Relaxed structures from a DFT study of an O vacancy near the interface of amorphous SiO2 on amorphous InGaZnO4 (model 2)

They can include metastable forms and reference structures, such as a clean host or a free molecule. Learned potentials proposed many of the starting structures, and made any amorphous part.

A reaction's end (Ga20H2In20O149Si35Zn20, charge +2), relaxed in HSE06:
246
Lattice="11 0 0 0 11 0 0 0 26.7144" pbc="T T T"
In 10.953 9.031 0.121
O 3.532 9.118 0.164
Zn 8.688 1.072 0.332
O 6.742 1.376 0.333
O 7.241 3.855 0.527
O 6.547 6.872 0.611
O 6.821 9.46 0.813
O 9.713 10.607 0.914
Zn 10.526 3.958 1.051
Ga 2.438 10.639 1.07
Zn 5.726 10.998 1.097
Zn 2.624 7.606 1.242
O 9.743 7.923 1.41
O 1.418 1.066 1.639
O 9.46 2.406 1.57
O 3.921 6.291 1.718
O 1.404 9.274 1.782
O 4.063 0.075 1.907
O 9.051 5.325 1.974
Zn 2.269 2.59 2.085
Zn 10.556 0.842 2.341
O 0.976 4.195 2.289
In 8.449 9.293 2.278
Zn 10.684 6.655 2.445
In 7.874 3.4 2.601
In 5.704 6.666 2.561
O 1.492 6.956 2.943
O 3.527 3.426 3.104
In 2.816 5.353 3.248
O 7.444 7.649 3.393
O 6.582 2.059 3.46
O 8.899 10.909 3.483
O 6.744 5.092 3.613
Ga 4.495 10.313 3.574
Ga 1.623 8.679 3.658
O 6.322 10.244 3.706
Ga 8.466 5.972 3.78
O 3.499 8.798 3.753
O 0.245 1.671 4.093
Zn 4.807 2.446 4.148
In 0.131 3.689 4.131
O 9.123 4.038 4.337
O 4.435 6.31 4.423
O 10.049 6.663 4.402
Ga 7.342 0.693 4.477
O 3.841 0.669 4.635
O 0.915 10.086 4.636
Zn 1.897 0.891 4.678
Zn 10.075 0.113 5.105
Zn 6.891 8.678 5.101
O 1.578 4.79 5.192
Ga 5.727 5.202 5.335
Ga 3.69 7.754 5.482
O 1.755 7.853 5.559
O 8.665 1.378 5.65
O 4.571 3.722 5.689
O 5.048 9.033 5.947
O 8.347 9.578 6.024
O 6.624 6.767 6.118
O 6.216 0.995 6.249
Ga 2.787 3.758 6.249
In 0.205 6.46 6.181
O 2.26 1.976 6.32
In 8.958 3.294 6.425
O 7.037 4.272 6.394
Ga 1.093 9.539 6.511
In 4.428 0.014 6.617
O 0.023 0.064 6.884
O 3.929 6.73 7.047
O 9.523 5.366 7.054
Zn 7.906 0.473 7.331
Zn 6.123 2.76 7.298
Ga 7.724 5.849 7.32
O 2.714 9.925 7.28
O 10.835 3.108 7.358
O 10.841 8.395 7.442
Ga 0.829 1.582 7.487
Zn 5.541 7.76 7.521
Ga 9.005 8.887 7.567
O 2.784 4.212 8
O 8.016 2.342 8.148
O 1.011 6.162 8.195
O 8.18 7.439 8.326
Ga 2.928 6.067 8.428
O 4.407 0.661 8.624
Zn 10.927 4.578 8.65
O 8.362 10.176 8.755
Zn 3.308 2.574 8.941
O 5.373 3.125 9.025
O 5.406 8.829 9.033
O 1.631 1.52 9.12
O 7.16 5.3 9.05
In 3.507 9.747 9.224
Ga 0.611 7.873 9.26
O 2.522 7.78 9.549
Ga 8.582 2.738 9.84
O 4.187 5.866 9.823
Ga 8.658 6.232 9.828
Ga 5.632 4.712 9.932
O 9.947 1.543 10.14
O 9.467 4.432 10.124
O 0.465 9.623 10.053
Zn 9.774 10.6 10.059
O 10.256 7.137 10.232
In 5.287 1.407 10.44
In 6.946 8.982 10.371
Ga 0.66 2.013 10.579
O 3.699 2.669 10.895
O 1.027 3.813 10.905
O 7.338 2.181 11.115
O 3.433 10.588 11.091
Ga 3.684 7.093 11.196
O 7.816 7.161 11.187
O 6.051 10.684 11.323
O 8.661 9.761 11.53
Ga 2.716 3.905 11.728
O 5.913 4.783 11.751
In 1.521 10.116 11.774
Zn 10.557 4.697 11.925
O 5.277 7.919 11.903
O 0.882 1.103 12.139
O 2.995 5.674 12.273
In 9.603 7.977 12.263
O 2.669 8.264 12.287
In 7.571 0.419 12.489
Zn 6.895 3.419 12.694
O 10.735 6.343 12.818
In 6.653 6.439 12.803
In 4.336 9.677 12.798
Zn 1.419 7.06 13.2
O 0.284 9.06 13.323
O 6.16 1.863 13.511
O 2.576 3.421 13.493
O 8.069 4.754 13.535
O 10.326 3.472 13.59
O 8.984 0.724 13.838
O 8.117 7.605 13.837
O 2.428 10.469 13.819
In 0.92 2.12 13.92
O 5.584 10.505 14.19
In 3.441 5.085 14.309
O 5.261 6.208 14.452
Si 1.122 9.847 14.509
Si 9.168 4.107 14.561
Si 5.599 1.011 14.783
O 0.152 0.059 15.004
O 2.145 6.519 15.067
Si 9.513 10.986 15.138
O 4.155 1.554 15.285
O 8.913 9.519 15.325
O 8.31 3.031 15.415
Si 8.149 8.117 15.37
O 9.876 5.025 15.713
O 4.016 8.226 15.652
O 1.609 2.418 15.767
Si 5.281 7.218 15.755
O 1.431 8.917 15.786
O 6.6 8.101 15.863
O 6.611 1.151 16.052
Si 2.506 7.756 16.062
Si 3.13 2.404 16.176
O 3.79 3.996 16.208
O 9.198 0.792 16.489
Si 8 1.862 16.477
O 8.936 7.269 16.474
Si 9.429 5.851 17.031
O 5.029 6.214 17.001
Si 4.646 4.714 17.443
O 2.517 7.421 17.628
O 3.143 1.947 17.715
O 5.96 3.861 17.688
O 8.234 5.109 17.821
O 8.022 2.443 17.982
O 10.582 6.136 18.13
Si 7.411 3.862 18.402
O 0.743 0.761 18.461
Si 2.017 1.742 18.838
O 3.77 4.714 18.774
Si 2.579 7.831 19.185
O 9.837 9.764 19.26
O 1.4 3.128 19.377
O 2.995 9.377 19.403
Si 10.859 0.004 19.593
Si 10.847 6.513 19.683
O 1.135 7.475 19.795
O 2.899 1.006 19.995
O 7.317 3.949 19.996
O 3.67 6.983 20.009
Si 3.826 5.402 20.242
O 9.954 1.067 20.443
O 9.655 7.384 20.372
O 0.087 5.13 20.501
Si 2.569 10.508 20.474
Si 9.262 8.933 20.568
O 0.978 10.415 20.632
Si 1.228 4.005 20.72
O 5.219 5.189 20.984
O 7.67 9.005 20.98
O 2.62 4.75 21.085
Si 6.599 4.457 21.332
O 9.831 9.85 21.835
Si 9.447 0.463 21.858
O 0.903 2.986 21.934
O 3.295 10.318 21.898
O 7.828 0.44 22.041
O 7.555 5.466 22.117
O 6.26 3.166 22.25
Si 7.301 9.906 22.297
O 5.707 9.826 22.566
Si 4.431 10.687 22.933
O 10.157 1.297 23.04
O 4.816 1.206 23.221
Si 0.537 2.121 23.22
O 9.053 7.183 23.437
Si 5.507 2.649 23.542
O 9.684 4.686 23.463
Si 8.396 5.694 23.466
O 1.663 0.979 23.579
O 7.933 9.509 23.728
O 4.276 3.599 24.023
O 0.958 5.748 24.318
Si 8.96 8.464 24.403
O 0.44 3.104 24.51
O 3.658 10.269 24.452
Si 10.815 4.617 24.597
O 6.525 2.574 24.815
O 7.527 5.459 24.781
O 3.146 7.418 24.8
Si 2.379 0.565 24.945
O 10.35 9.032 24.907
H 8.557 1.546 25.132
H 9.216 1.159 25.157
Si 2.063 6.274 25.384
O 5.521 8.523 25.351
Si 3.915 8.726 25.39
Si 3.625 3.473 25.497
O 2.963 1.94 25.592
O 2.784 4.82 25.815
O 8.124 7.989 25.758
O 1.623 10.703 26.03
O 10.172 4.804 26.088
Si 6.313 2.826 26.418
Si 6.685 8.238 26.46
O 4.775 3.29 26.633
O 1.333 7.034 26.601
In 8.225 5.678 26.683
